Relaxed structures from a DFT study of CH3N(CH2)CH3 adsorbed on Al/Rh-terminated RhAl(110)

They can include metastable forms and reference structures, such as a clean host or a free molecule. Learned potentials proposed many of the starting structures, and made any amorphous part.

A slab (Al32C3H8NRh32), relaxed in rev-vdW-DF2 with the first 32 atoms held:
76
Lattice="10.3569 0 0 -3.4523 9.7646 0 0 0 25" pbc="T T F"
Rh 0.863 1.221 6
Al 3.452 1.221 6
Rh 6.042 1.221 6
Al 8.631 1.221 6
Al 0 3.662 6
Rh 2.589 3.662 6
Al 5.178 3.662 6
Rh 7.768 3.662 6
Rh -0.863 6.103 6
Al 1.726 6.103 6
Rh 4.315 6.103 6
Al 6.905 6.103 6
Al -1.726 8.544 6
Rh 0.863 8.544 6
Al 3.452 8.544 6
Rh 6.042 8.544 6
Al 0 0 8.114
Rh 2.589 0 8.114
Al 5.178 0 8.114
Rh 7.768 0 8.114
Rh -0.863 2.441 8.114
Al 1.726 2.441 8.114
Rh 4.315 2.441 8.114
Al 6.905 2.441 8.114
Al -1.726 4.882 8.114
Rh 0.863 4.882 8.114
Al 3.452 4.882 8.114
Rh 6.042 4.882 8.114
Rh -2.589 7.324 8.114
Al 0 7.324 8.114
Rh 2.589 7.324 8.114
Al 5.179 7.324 8.114
Rh 0.872 1.225 10.203
Rh 6.019 1.242 10.192
Al 8.628 1.219 10.242
Rh 2.597 3.642 10.2
Al 0.003 3.659 10.245
Rh 7.766 3.661 10.187
Rh -0.869 6.105 10.18
Al 1.727 6.103 10.233
Rh 4.319 6.104 10.182
Al 6.906 6.103 10.246
Al -1.731 8.538 10.237
Rh 0.868 8.541 10.182
Rh 6.042 8.541 10.183
Al 3.454 8.55 10.245
Al 3.449 1.223 10.271
Al 5.18 3.664 10.264
Rh 7.769 0 12.246
Rh -0.859 2.435 12.248
Rh 0.872 4.887 12.223
Rh 2.595 7.321 12.25
Rh -0.866 9.731 12.236
Al 3.455 4.888 12.347
Rh 6.053 4.893 12.257
Rh 7.768 7.316 12.255
Rh 4.334 2.414 12.367
Al 6.914 2.434 12.437
Al -1.715 4.881 12.425
Al 0.002 7.305 12.426
Al 5.184 7.331 12.446
Al 1.744 9.752 12.405
Al 6.893 9.757 12.402
Al 1.724 2.461 12.653
C 3.727 2.655 14.432
H 2.427 0.352 14.703
N 2.243 2.462 14.657
H 4.013 3.632 14.842
H 4.274 1.885 14.992
H 1.831 4.513 14.985
C 1.978 1.163 15.307
H 0.893 0.992 15.365
C 1.659 3.545 15.478
H 0.573 3.389 15.559
H 2.416 1.148 16.321
H 2.119 3.55 16.482

A slab (Al32C3H8NRh32), relaxed in rev-vdW-DF2 with the first 32 atoms held:
76
Lattice="10.3569 0 0 -3.4523 9.7646 0 0 0 25" pbc="T T F"
Rh 0.863 1.221 6
Al 3.452 1.221 6
Rh 6.042 1.221 6
Al 8.631 1.221 6
Al 0 3.662 6
Rh 2.589 3.662 6
Al 5.178 3.662 6
Rh 7.768 3.662 6
Rh -0.863 6.103 6
Al 1.726 6.103 6
Rh 4.315 6.103 6
Al 6.905 6.103 6
Al -1.726 8.544 6
Rh 0.863 8.544 6
Al 3.452 8.544 6
Rh 6.042 8.544 6
Al 0 0 8.114
Rh 2.589 0 8.114
Al 5.178 0 8.114
Rh 7.768 0 8.114
Rh -0.863 2.441 8.114
Al 1.726 2.441 8.114
Rh 4.315 2.441 8.114
Al 6.905 2.441 8.114
Al -1.726 4.882 8.114
Rh 0.863 4.882 8.114
Al 3.452 4.882 8.114
Rh 6.042 4.882 8.114
Rh -2.589 7.324 8.114
Al 0 7.324 8.114
Rh 2.589 7.324 8.114
Al 5.179 7.324 8.114
Rh 0.858 1.222 10.187
Al 3.446 1.227 10.242
Rh 6.067 1.212 10.184
Rh 2.58 3.668 10.182
Al 5.178 3.66 10.238
Rh 7.771 3.657 10.187
Rh -0.855 6.096 10.182
Rh 4.288 6.119 10.198
Al 6.913 6.099 10.242
Al -1.727 8.543 10.239
Rh 0.888 8.523 10.198
Rh 6.024 8.567 10.184
Al 8.633 1.224 10.276
Al -0.003 3.657 10.256
Al 1.724 6.1 10.289
Al 3.451 8.541 10.283
Rh 4.315 2.461 12.242
Rh 6.036 4.867 12.243
Rh -2.569 7.328 12.242
Rh -0.873 9.754 12.244
Al 5.124 0.066 12.322
Rh 9.486 2.429 12.274
Rh 0.852 4.867 12.275
Al 5.259 7.294 12.322
Al 1.73 2.426 12.438
Al 6.907 2.424 12.447
Al 3.439 4.878 12.404
Al 8.615 4.879 12.436
Al 0.001 7.309 12.402
Rh 2.622 7.367 12.417
Rh 4.258 9.677 12.42
Al 6.89 9.762 12.449
C 3.811 9.156 14.47
N 2.997 7.899 14.597
H 4.719 6.665 14.85
H 6.714 0.217 14.94
H 1.164 8.95 14.879
H 4.765 9.024 14.999
C 3.753 6.862 15.337
H 3.175 5.928 15.352
H 1.144 7.237 15.38
C 1.75 8.153 15.358
H 3.939 7.203 16.372
H 1.999 8.462 16.39

A slab (Al32C3H8NRh32), relaxed in rev-vdW-DF2 with the first 32 atoms held:
76
Lattice="10.3569 0 0 -3.4523 9.7646 0 0 0 25" pbc="T T F"
Rh 0.863 1.221 6
Al 3.452 1.221 6
Rh 6.042 1.221 6
Al 8.631 1.221 6
Al 0 3.662 6
Rh 2.589 3.662 6
Al 5.178 3.662 6
Rh 7.768 3.662 6
Rh -0.863 6.103 6
Al 1.726 6.103 6
Rh 4.315 6.103 6
Al 6.905 6.103 6
Al -1.726 8.544 6
Rh 0.863 8.544 6
Al 3.452 8.544 6
Rh 6.042 8.544 6
Al 0 0 8.114
Rh 2.589 0 8.114
Al 5.178 0 8.114
Rh 7.768 0 8.114
Rh -0.863 2.441 8.114
Al 1.726 2.441 8.114
Rh 4.315 2.441 8.114
Al 6.905 2.441 8.114
Al -1.726 4.882 8.114
Rh 0.863 4.882 8.114
Al 3.452 4.882 8.114
Rh 6.042 4.882 8.114
Rh -2.589 7.324 8.114
Al 0 7.324 8.114
Rh 2.589 7.324 8.114
Al 5.179 7.324 8.114
Rh 0.854 1.216 10.202
Al 3.454 1.223 10.242
Rh 6.063 1.2 10.192
Al 0.005 3.668 10.237
Rh 2.589 3.665 10.183
Al 5.177 3.656 10.244
Rh 7.762 3.665 10.182
Rh -0.857 6.101 10.18
Al 1.725 6.103 10.246
Rh 4.311 6.102 10.182
Al 6.904 6.103 10.233
Al -1.729 8.547 10.246
Rh 0.864 8.544 10.187
Rh 6.033 8.564 10.2
Al 8.634 1.219 10.271
Al 3.45 8.541 10.263
Rh 2.584 0.006 12.248
Rh 4.313 2.442 12.246
Rh -0.861 2.476 12.236
Rh 6.036 4.885 12.25
Rh 7.758 7.32 12.223
Rh 0.862 4.89 12.254
Rh 2.578 7.313 12.257
Al 5.175 7.318 12.347
Al 5.168 0.008 12.437
Rh 7.748 0.028 12.367
Al 1.738 2.449 12.402
Al 6.886 2.454 12.404
Al -1.728 4.901 12.426
Al 3.447 4.875 12.446
Al -0.012 7.325 12.425
Al 6.906 9.744 12.655
C 4.898 9.558 14.433
H -0.696 2.091 14.704
N 6.383 9.745 14.659
H 4.606 8.584 14.845
H 7.806 0.568 14.99
H 6.782 7.693 14.99
C -0.252 1.278 15.309
H 0.834 1.444 15.369
C 6.959 8.659 15.483
H -2.312 8.81 15.567
H 9.666 1.295 16.322
H 6.496 8.658 16.485

A slab (Al32C3H8NRh32), relaxed in rev-vdW-DF2 with the first 32 atoms held:
76
Lattice="10.3569 0 0 -3.4523 9.7646 0 0 0 25" pbc="T T F"
Rh 0.863 1.221 6
Al 3.452 1.221 6
Rh 6.042 1.221 6
Al 8.631 1.221 6
Al 0 3.662 6
Rh 2.589 3.662 6
Al 5.178 3.662 6
Rh 7.768 3.662 6
Rh -0.863 6.103 6
Al 1.726 6.103 6
Rh 4.315 6.103 6
Al 6.905 6.103 6
Al -1.726 8.544 6
Rh 0.863 8.544 6
Al 3.452 8.544 6
Rh 6.042 8.544 6
Al 0 0 8.114
Rh 2.589 0 8.114
Al 5.178 0 8.114
Rh 7.768 0 8.114
Rh -0.863 2.441 8.114
Al 1.726 2.441 8.114
Rh 4.315 2.441 8.114
Al 6.905 2.441 8.114
Al -1.726 4.882 8.114
Rh 0.863 4.882 8.114
Al 3.452 4.882 8.114
Rh 6.042 4.882 8.114
Rh -2.589 7.324 8.114
Al 0 7.324 8.114
Rh 2.589 7.324 8.114
Al 5.179 7.324 8.114
Rh 0.867 1.217 10.181
Al 3.452 1.22 10.248
Rh 6.035 1.225 10.182
Al 8.628 1.22 10.242
Al 0.001 3.662 10.243
Rh 2.591 3.659 10.181
Rh 7.762 3.666 10.189
Rh -0.879 6.116 10.189
Al 1.726 6.104 10.243
Rh 4.322 6.099 10.188
Rh 0.859 8.545 10.185
Al 3.45 8.548 10.246
Rh 6.06 8.534 10.187
Al 5.178 3.662 10.259
Al 6.907 6.105 10.287
Al -1.728 8.537 10.285
Rh 7.768 0.003 12.243
Rh 9.492 2.438 12.245
Rh 0.868 4.886 12.241
Rh 2.597 0.013 12.262
Rh 4.309 2.437 12.258
Rh 6.039 4.878 12.298
Rh 2.589 7.325 12.251
Al 5.187 0 12.442
Al 10.349 0.008 12.391
Al 1.721 2.446 12.432
Al 6.903 2.432 12.423
Al -1.713 4.884 12.395
Al 3.444 4.884 12.417
Al 0.001 7.319 12.406
Al 5.165 7.343 12.394
Rh 7.757 7.31 12.413
H 6.038 5.161 14.43
C 7.551 7.55 14.714
H -1.703 4.822 14.849
H -1.865 8.056 14.95
H 6.697 8.223 14.857
C 6.141 5.718 15.439
H 5.298 6.42 15.489
N 7.39 6.397 15.495
C -1.827 5.54 15.698
H -0.907 6.133 15.771
H 6.061 4.963 16.231
H 8.396 4.942 16.611
